Relaxed structures: Pnma YCuS2(001) on F-43m GaAs(111)A

2 cells of YCuS2(001) on 8 of GaAs(111)A, with [010] along [10-1]; the film is strained by +3.3% and +1.7% in the plane and −2.2% along its normal. The learned potential PET-MAD placed the film on the substrate, for up to three pairs of terminations. DFT then relaxed up to 6 Å on each side of the interface, with the rest of the substrate held and the rest of the film rigid, and the same atoms of each slab alone.

The interface (56 As, 24 Cu, 56 Ga, 48 S and 24 Y atoms), relaxed in r2SCAN+rVV10:
208
Lattice="7.9899 0 0 0 13.8389 0 0 0 56" pbc="T T F"
Ga 7.988 0.003 6.753
Ga 3.993 6.923 6.753
As 3.997 2.301 7.619
As 0.002 9.221 7.619
As 7.989 2.205 8.044
As 2.09 5.814 8.039
As 5.909 5.815 8.033
As 3.994 9.125 8.044
As 1.914 12.734 8.033
As 6.084 12.733 8.039
Ga 3.997 0.145 8.701
Ga 2.13 3.381 8.695
Ga 5.86 3.386 8.7
Ga 0.002 7.064 8.701
Ga 1.865 10.306 8.7
Ga 6.125 10.3 8.695
Ga 0.009 -0.001 9.261
Ga 4.004 6.918 9.261
As 1.994 3.462 11.226
As 5.996 3.461 11.229
As 0.001 6.913 11.228
As 2.001 10.381 11.229
As 5.989 10.381 11.226
As 3.996 13.832 11.228
As -0.001 -0.001 11.564
As 3.994 6.918 11.564
Ga 1.998 1.153 12.117
Ga 5.992 1.153 12.117
Ga 0 4.613 12.117
Ga 3.995 4.613 12.117
Ga 1.998 8.073 12.117
Ga 5.992 8.073 12.117
Ga 0 11.532 12.117
Ga 3.995 11.532 12.117
As 1.998 1.153 14.564
As 5.992 1.153 14.564
As 0 4.613 14.564
As 3.995 4.613 14.564
As 1.998 8.073 14.564
As 5.992 8.073 14.564
As 0 11.532 14.564
As 3.995 11.532 14.564
Ga 0 2.307 15.379
Ga 3.995 2.307 15.379
Ga 1.998 5.766 15.379
Ga 5.992 5.766 15.379
Ga 0 9.226 15.379
Ga 3.995 9.226 15.379
Ga 1.998 12.686 15.379
Ga 5.992 12.686 15.379
As 0 2.307 17.825
As 3.995 2.307 17.825
As 1.998 5.766 17.825
As 5.992 5.766 17.825
As 0 9.226 17.825
As 3.995 9.226 17.825
As 1.998 12.686 17.825
As 5.992 12.686 17.825
Ga 0 0 18.641
Ga 3.995 0 18.641
Ga 1.998 3.46 18.641
Ga 5.992 3.46 18.641
Ga 0 6.919 18.641
Ga 3.995 6.919 18.641
Ga 1.998 10.379 18.641
Ga 5.992 10.379 18.641
As 0 0 21.087
As 3.995 0 21.087
As 1.998 3.46 21.087
As 5.992 3.46 21.087
As 0 6.919 21.087
As 3.995 6.919 21.087
As 1.998 10.379 21.087
As 5.992 10.379 21.087
Ga 1.998 1.153 21.903
Ga 5.992 1.153 21.903
Ga 0 4.613 21.903
Ga 3.995 4.613 21.903
Ga 1.998 8.073 21.903
Ga 5.992 8.073 21.903
Ga 0 11.532 21.903
Ga 3.995 11.532 21.903
As 6.002 1.14 24.348
As 3.985 4.618 24.343
As 1.998 8.084 24.339
As 5.981 8.086 24.34
As 0 11.556 24.349
As 1.991 1.126 24.351
As 7.988 4.599 24.357
As 3.994 11.56 24.358
Ga 3.993 2.298 25.116
Ga 5.986 5.778 25.141
Ga 7.986 9.244 25.129
Ga 0.007 2.285 25.204
Ga 1.989 5.783 25.164
Ga 3.987 9.252 25.166
Ga 1.991 12.669 25.272
Ga 6 12.685 25.251
As 3.998 2.257 27.638
As 5.894 5.803 27.611
As 2.142 5.85 27.649
As 3.985 9.189 27.595
As 7.983 9.262 27.571
As 0.029 1.968 27.712
As 1.725 12.835 27.729
As 6.277 12.889 27.709
Ga 6.146 3.442 27.767
Ga 1.873 3.485 27.773
Ga 3.989 13.584 27.793
Ga 0.006 6.873 28.087
Ga 5.919 10.536 28.1
Ga 2.039 10.48 28.253
Cu 4.052 6.994 28.4
Cu 5.694 8.149 29.969
S 7.703 7.004 30.591
S 1.881 10.441 30.629
S 5.819 10.356 30.558
S 3.832 7.013 30.741
Y 7.852 9.489 31.985
Y 1.775 5.957 32.062
Y 3.82 9.46 32.065
Y 5.766 5.948 32.247
Cu 3.822 0.058 33.247
Cu 7.814 0.053 33.239
S 3.71 4.684 33.463
S 7.821 4.752 33.496
S 1.821 1.103 33.581
S 5.819 1.11 33.577
S 1.806 8.103 33.603
S 5.907 8.174 33.624
S 3.829 11.675 33.681
S 7.814 11.667 33.664
Cu 7.795 6.894 34.394
Cu 3.384 6.627 34.549
Y 3.817 2.455 35.1
Y 7.817 2.475 35.082
Y 1.821 12.588 35.194
Y 5.825 12.584 35.204
Cu 1.747 8.178 35.928
Cu 5.771 8.163 35.921
S 3.821 0.118 36.639
S 7.816 0.118 36.639
S 1.823 3.396 36.626
S 5.818 3.396 36.626
S 3.822 7.036 36.71
S 7.817 7.036 36.71
S 1.823 10.314 36.725
S 5.818 10.314 36.725
Cu 1.822 1.241 37.433
Cu 5.817 1.241 37.433
Y 1.827 5.682 38.155
Y 5.822 5.682 38.155
Y 3.82 9.394 38.245
Y 7.815 9.394 38.245
Cu 3.822 13.835 38.962
Cu 7.817 13.835 38.962
S 3.824 4.762 39.675
S 7.819 4.762 39.675
S 1.824 8.039 39.687
S 5.819 8.039 39.687
S 1.824 1.121 39.756
S 5.819 1.121 39.756
S 3.823 11.683 39.767
S 7.818 11.683 39.767
Cu 3.821 6.918 40.48
Cu 7.816 6.918 40.48
Y 3.819 2.474 41.197
Y 7.814 2.474 41.197
Y 1.825 12.6 41.289
Y 5.82 12.6 41.289
Cu 1.822 8.163 42.009
Cu 5.817 8.163 42.009
S 3.821 0.118 42.731
S 7.816 0.118 42.731
S 1.823 3.396 42.718
S 5.818 3.396 42.718
S 3.822 7.036 42.803
S 7.817 7.036 42.803
S 1.823 10.314 42.817
S 5.818 10.314 42.817
Cu 1.822 1.238 43.503
Cu 5.817 1.238 43.503
Y 1.825 5.665 44.229
Y 5.82 5.665 44.229
Y 3.819 9.4 44.353
Y 7.814 9.4 44.353
Cu 3.817 13.821 45.05
Cu 7.812 13.821 45.05
S 1.823 1.185 45.819
S 5.818 1.185 45.819
S 3.822 4.769 45.787
S 7.817 4.769 45.787
S 1.823 8.048 45.837
S 5.818 8.048 45.837
S 3.821 11.662 45.932
S 7.815 11.662 45.932
Cu 3.82 6.977 46.193
Cu 7.814 6.977 46.193
Y 1.822 12.848 47.26
Y 5.817 12.848 47.26
Y 3.819 2.606 47.468
Y 7.814 2.606 47.468
S 3.821 0.034 48.895
S 7.816 0.034 48.895
S 1.821 3.337 48.962
S 5.815 3.337 48.962
Cu 1.823 1.152 49.262
Cu 5.818 1.152 49.262

The strained slab of Pnma YCuS2(001) alone (24 Cu, 48 S and 24 Y atoms), relaxed in r2SCAN+rVV10:
96
Lattice="7.9899 0 0 0 13.8389 0 0 0 33.6" pbc="T T F"
Cu 1.832 8.055 7.248
Cu 5.826 8.056 7.248
S 1.831 10.252 7.545
S 5.825 10.253 7.545
S 3.829 6.965 7.611
S 7.823 6.965 7.611
Y 3.828 9.515 9.041
Y 7.823 9.515 9.04
Y 1.83 5.933 9.255
Y 5.825 5.933 9.254
Cu 3.822 0.075 10.34
Cu 7.817 0.075 10.34
S 3.828 4.76 10.592
S 7.822 4.759 10.592
S 1.825 1.125 10.668
S 5.82 1.125 10.668
S 1.831 8.11 10.71
S 5.826 8.11 10.71
S 3.823 11.688 10.732
S 7.818 11.688 10.732
Cu 3.829 6.915 11.477
Cu 7.823 6.914 11.478
Y 3.822 2.48 12.175
Y 7.817 2.48 12.176
Y 1.825 12.584 12.276
Y 5.82 12.584 12.275
Cu 1.821 8.162 13.021
Cu 5.814 8.162 13.021
S 3.822 0.122 13.719
S 7.817 0.122 13.719
S 1.824 3.4 13.706
S 5.819 3.4 13.706
S 3.823 7.04 13.79
S 7.818 7.04 13.79
S 1.824 10.318 13.805
S 5.819 10.318 13.805
Cu 1.823 1.245 14.513
Cu 5.818 1.245 14.513
Y 1.828 5.686 15.235
Y 5.823 5.686 15.235
Y 3.821 9.399 15.325
Y 7.816 9.399 15.325
Cu 3.823 0 16.042
Cu 7.818 0 16.042
S 1.825 1.125 16.836
S 5.82 1.125 16.836
S 3.825 4.766 16.756
S 7.82 4.766 16.756
S 1.825 8.043 16.767
S 5.82 8.043 16.767
S 3.824 11.687 16.847
S 7.819 11.687 16.847
Cu 3.822 6.922 17.561
Cu 7.817 6.922 17.561
Y 3.82 2.478 18.277
Y 7.815 2.478 18.277
Y 1.826 12.604 18.369
Y 5.821 12.604 18.369
Cu 1.824 8.167 19.089
Cu 5.819 8.167 19.089
S 3.822 0.122 19.811
S 7.817 0.122 19.811
S 1.824 3.4 19.798
S 5.819 3.4 19.798
S 3.823 7.04 19.883
S 7.818 7.04 19.883
S 1.824 10.318 19.897
S 5.819 10.318 19.897
Cu 1.823 1.242 20.583
Cu 5.818 1.242 20.583
Y 1.827 5.669 21.309
Y 5.821 5.669 21.309
Y 3.821 9.404 21.433
Y 7.816 9.404 21.433
Cu 3.818 13.825 22.13
Cu 7.813 13.825 22.13
S 1.825 1.189 22.899
S 5.82 1.189 22.899
S 3.824 4.773 22.867
S 7.819 4.773 22.867
S 1.824 8.052 22.917
S 5.819 8.052 22.917
S 3.822 11.666 23.012
S 7.817 11.666 23.012
Cu 3.821 6.982 23.273
Cu 7.816 6.982 23.273
Y 1.824 12.852 24.34
Y 5.819 12.852 24.34
Y 3.82 2.61 24.548
Y 7.815 2.61 24.548
S 3.822 0.038 25.975
S 7.817 0.038 25.975
S 1.822 3.341 26.042
S 5.817 3.341 26.042
Cu 1.825 1.156 26.342
Cu 5.819 1.156 26.342

The interface (56 As, 24 Cu, 56 Ga, 48 S and 24 Y atoms), relaxed in r2SCAN+rVV10:
208
Lattice="7.9899 0 0 0 13.8389 0 0 0 56" pbc="T T F"
As 4.051 2.331 6.92
As 7.944 2.33 6.922
As 5.997 5.704 6.917
As 3.949 9.249 6.922
As 0.056 9.25 6.92
As 2.002 12.624 6.917
Ga 0.418 0.232 8.018
Ga 3.59 0.231 8.015
Ga 2.004 2.982 8.015
Ga 5.997 3.459 7.997
Ga 4.413 7.151 8.018
Ga 7.585 7.151 8.015
Ga 5.999 9.901 8.015
Ga 2.002 10.379 7.997
As 2 3.481 10.425
As 0.018 6.909 10.428
As 3.98 6.908 10.428
As 5.995 10.4 10.425
As 4.013 13.829 10.428
As 7.974 13.827 10.428
As 5.994 3.458 10.45
As 1.999 10.378 10.45
Ga 5.993 1.17 11.249
Ga 4.011 4.605 11.249
Ga 7.975 4.605 11.249
Ga 1.998 8.089 11.249
Ga 0.016 11.524 11.249
Ga 3.98 11.525 11.249
Ga 1.998 1.155 11.252
Ga 5.993 8.075 11.252
As 1.998 1.153 13.706
As 5.992 1.153 13.706
As 0 4.613 13.706
As 3.995 4.613 13.706
As 1.998 8.073 13.706
As 5.992 8.073 13.706
As 0 11.532 13.706
As 3.995 11.532 13.706
Ga 0 2.307 14.522
Ga 3.995 2.307 14.522
Ga 1.998 5.766 14.522
Ga 5.992 5.766 14.522
Ga 0 9.226 14.522
Ga 3.995 9.226 14.522
Ga 1.998 12.686 14.522
Ga 5.992 12.686 14.522
As 0 2.307 16.968
As 3.995 2.307 16.968
As 1.998 5.766 16.968
As 5.992 5.766 16.968
As 0 9.226 16.968
As 3.995 9.226 16.968
As 1.998 12.686 16.968
As 5.992 12.686 16.968
Ga 0 0 17.784
Ga 3.995 0 17.784
Ga 1.998 3.46 17.784
Ga 5.992 3.46 17.784
Ga 0 6.919 17.784
Ga 3.995 6.919 17.784
Ga 1.998 10.379 17.784
Ga 5.992 10.379 17.784
As 0 0 20.23
As 3.995 0 20.23
As 1.998 3.46 20.23
As 5.992 3.46 20.23
As 0 6.919 20.23
As 3.995 6.919 20.23
As 1.998 10.379 20.23
As 5.992 10.379 20.23
Ga 1.998 1.153 21.046
Ga 5.992 1.153 21.046
Ga 0 4.613 21.046
Ga 3.995 4.613 21.046
Ga 1.998 8.073 21.046
Ga 5.992 8.073 21.046
Ga 0 11.532 21.046
Ga 3.995 11.532 21.046
As 1.998 1.153 23.492
As 5.992 1.153 23.492
As 0 4.613 23.492
As 3.995 4.613 23.492
As 1.998 8.073 23.492
As 5.992 8.073 23.492
As 0 11.532 23.492
As 3.995 11.532 23.492
Ga 0 2.306 24.3
Ga 3.99 2.312 24.282
Ga 2 5.771 24.271
Ga 5.985 5.774 24.284
Ga 0.007 9.229 24.342
Ga 3.991 9.225 24.339
Ga 5.998 12.688 24.33
Ga 2.003 12.68 24.355
As 7.951 2.237 26.744
As 3.959 2.352 26.725
As 5.904 5.731 26.74
As 2.012 5.754 26.708
As 3.784 9.296 26.809
As 1.956 12.534 26.813
As 0.159 9.326 26.869
As 6.058 12.69 26.854
Ga 7.938 6.945 27.044
Ga 5.941 10.262 27.039
Ga 3.926 13.829 27.137
Ga 1.912 3.433 27.531
Ga 5.997 3.397 27.574
Ga 3.961 6.991 27.563
Ga 0.116 0.011 27.757
Ga 2.055 10.48 28.524
Cu 1.749 3.598 29.879
Cu 5.798 3.657 29.913
As 3.771 6.972 30.014
As 0.494 13.54 30.154
S 2.054 1.361 30.266
S 5.557 1.476 30.325
S 3.773 4.643 30.276
S 7.783 4.66 30.42
Y 7.744 2.039 31.688
Y 1.786 5.893 31.982
Y 5.761 5.904 31.996
Y 3.815 2.246 32.086
Cu 7.798 11.709 33.042
Cu 3.779 11.589 33.077
S 1.739 3.609 33.422
S 5.808 3.615 33.443
S 7.774 6.964 33.355
S 1.773 10.583 33.427
S 5.8 10.596 33.409
S 3.77 6.85 33.524
S 3.776 13.813 33.497
S 7.773 0.075 33.606
Cu 3.766 4.661 34.231
Cu 7.786 4.799 34.236
Y 3.778 9.205 34.932
Y 7.776 9.245 34.935
Y 1.779 12.938 35.063
Y 5.781 12.937 35.059
Cu 1.785 3.524 35.746
Cu 5.778 3.53 35.763
S 1.781 8.296 36.47
S 5.776 8.296 36.47
S 3.779 11.573 36.483
S 7.774 11.573 36.483
S 1.781 1.377 36.569
S 5.776 1.377 36.569
S 3.781 4.656 36.554
S 7.775 4.656 36.554
Cu 1.781 10.45 37.277
Cu 5.776 10.45 37.277
Y 1.786 6.01 37.999
Y 5.78 6.01 37.999
Y 3.779 2.297 38.089
Y 7.774 2.297 38.089
Cu 3.781 11.696 38.806
Cu 7.776 11.696 38.806
S 1.783 3.653 39.531
S 5.778 3.653 39.531
S 3.782 6.929 39.519
S 7.777 6.929 39.519
S 3.781 0.009 39.611
S 7.776 0.009 39.611
S 1.782 10.571 39.6
S 5.777 10.571 39.6
Cu 3.78 4.773 40.325
Cu 7.775 4.773 40.325
Y 3.777 9.218 41.041
Y 7.772 9.218 41.041
Y 1.783 12.93 41.133
Y 5.778 12.93 41.133
Cu 1.781 3.528 41.853
Cu 5.776 3.528 41.853
S 3.781 4.656 42.647
S 7.775 4.656 42.647
S 1.781 8.296 42.562
S 5.776 8.296 42.562
S 3.779 11.573 42.575
S 7.774 11.573 42.575
S 1.781 1.377 42.661
S 5.776 1.377 42.661
Cu 1.781 10.454 43.347
Cu 5.775 10.454 43.347
Y 1.784 6.027 44.073
Y 5.779 6.027 44.073
Y 3.778 2.292 44.197
Y 7.773 2.292 44.197
Cu 3.776 11.709 44.894
Cu 7.771 11.709 44.894
S 3.781 6.923 45.631
S 7.776 6.923 45.631
S 1.782 3.643 45.681
S 5.777 3.643 45.681
S 1.782 10.506 45.663
S 5.777 10.506 45.663
S 3.779 0.029 45.776
S 7.774 0.029 45.776
Cu 3.778 4.714 46.037
Cu 7.773 4.714 46.037
Y 1.781 12.682 47.104
Y 5.776 12.682 47.104
Y 3.777 9.086 47.312
Y 7.772 9.086 47.312
S 3.78 11.657 48.739
S 7.775 11.657 48.739
S 1.779 8.354 48.806
S 5.774 8.354 48.806
Cu 1.782 10.539 49.106
Cu 5.777 10.539 49.106
